Relaxed surfaces of Ru5ZnSi4 (P4/mmm)

Miller indices refer to the conventional cell with roughly a = 2.9 Å, c = 15.0 Å. A slab's termination, or an adsorbate's site, needn't be the most stable one. Unless it was free, the lattice is the bulk crystal's, which may come from another functional.

A (001) slab (5 Ru, 4 Si and 1 Zn atoms), relaxed in RPBE with the first 5 atoms held:
10
Lattice="2.9498 0 0 0 2.9498 0 0 0 27.7404" pbc="T T F"
Si 1.475 1.475 10.218
Ru 0 0 11.813
Si 1.475 1.475 13.231
Ru 0 0 14.726
Si 1.475 1.475 16.221
Zn 1.475 1.475 7.278
Ru 0 0 8.912
Ru 0 0 17.629
Si 1.475 1.475 19.236
Ru 0 0 20.478

A (001) slab with N added as an adsorbate (1 N, 20 Ru, 16 Si and 4 Zn atoms), relaxed in RPBE with the first 28 atoms held:
41
Lattice="5.8997 0 0 0 5.8997 0 0 0 27.7404" pbc="T T F"
Zn 1.475 1.475 6.028
Zn 4.425 1.475 6.028
Zn 1.475 4.425 6.028
Zn 4.425 4.425 6.028
Ru 0 0 7.662
Ru 2.95 0 7.662
Ru 0 2.95 7.662
Ru 2.95 2.95 7.662
Si 1.475 1.475 8.968
Si 4.425 1.475 8.968
Si 1.475 4.425 8.968
Si 4.425 4.425 8.968
Ru 0 0 10.563
Ru 2.95 0 10.563
Ru 0 2.95 10.563
Ru 2.95 2.95 10.563
Si 1.475 1.475 11.981
Si 4.425 1.475 11.981
Si 1.475 4.425 11.981
Si 4.425 4.425 11.981
Ru 0 0 13.476
Ru 2.95 0 13.476
Ru 0 2.95 13.476
Ru 2.95 2.95 13.476
Si 1.475 1.475 14.971
Si 4.425 1.475 14.971
Si 1.475 4.425 14.971
Si 4.425 4.425 14.971
Ru 0.02 0.02 16.373
Ru 2.986 0.017 16.385
Ru 0.017 2.986 16.385
Ru 2.981 2.981 16.395
Si 1.425 1.425 17.782
Si 4.324 1.367 18.045
Si 1.367 4.324 18.045
Si 4.309 4.309 18.103
Ru 5.87 2.744 19.264
Ru 2.773 2.773 19.268
Ru 5.838 5.838 19.255
Ru 2.744 5.87 19.264
N 1.349 1.349 20.026

A (001) slab with N added as an adsorbate (1 N, 20 Ru, 16 Si and 4 Zn atoms), relaxed in RPBE with the first 28 atoms held:
41
Lattice="5.8997 0 0 0 5.8997 0 0 0 27.7404" pbc="T T F"
Zn 1.475 1.475 6.028
Zn 4.425 1.475 6.028
Zn 1.475 4.425 6.028
Zn 4.425 4.425 6.028
Ru 0 0 7.662
Ru 2.95 0 7.662
Ru 0 2.95 7.662
Ru 2.95 2.95 7.662
Si 1.475 1.475 8.968
Si 4.425 1.475 8.968
Si 1.475 4.425 8.968
Si 4.425 4.425 8.968
Ru 0 0 10.563
Ru 2.95 0 10.563
Ru 0 2.95 10.563
Ru 2.95 2.95 10.563
Si 1.475 1.475 11.981
Si 4.425 1.475 11.981
Si 1.475 4.425 11.981
Si 4.425 4.425 11.981
Ru 0 0 13.476
Ru 2.95 0 13.476
Ru 0 2.95 13.476
Ru 2.95 2.95 13.476
Si 1.475 1.475 14.971
Si 4.425 1.475 14.971
Si 1.475 4.425 14.971
Si 4.425 4.425 14.971
Ru 0 0.01 16.444
Ru 2.95 0 16.365
Ru 0 2.94 16.444
Ru 2.95 2.95 16.365
Si 1.522 4.425 17.925
Si 4.378 4.425 17.925
Si 1.505 1.475 17.995
Si 4.394 1.475 17.995
Ru 2.95 0 19.202
Ru 2.95 2.95 19.202
Ru 0 3.044 19.349
Ru 0 5.805 19.349
N 0 4.425 20.566
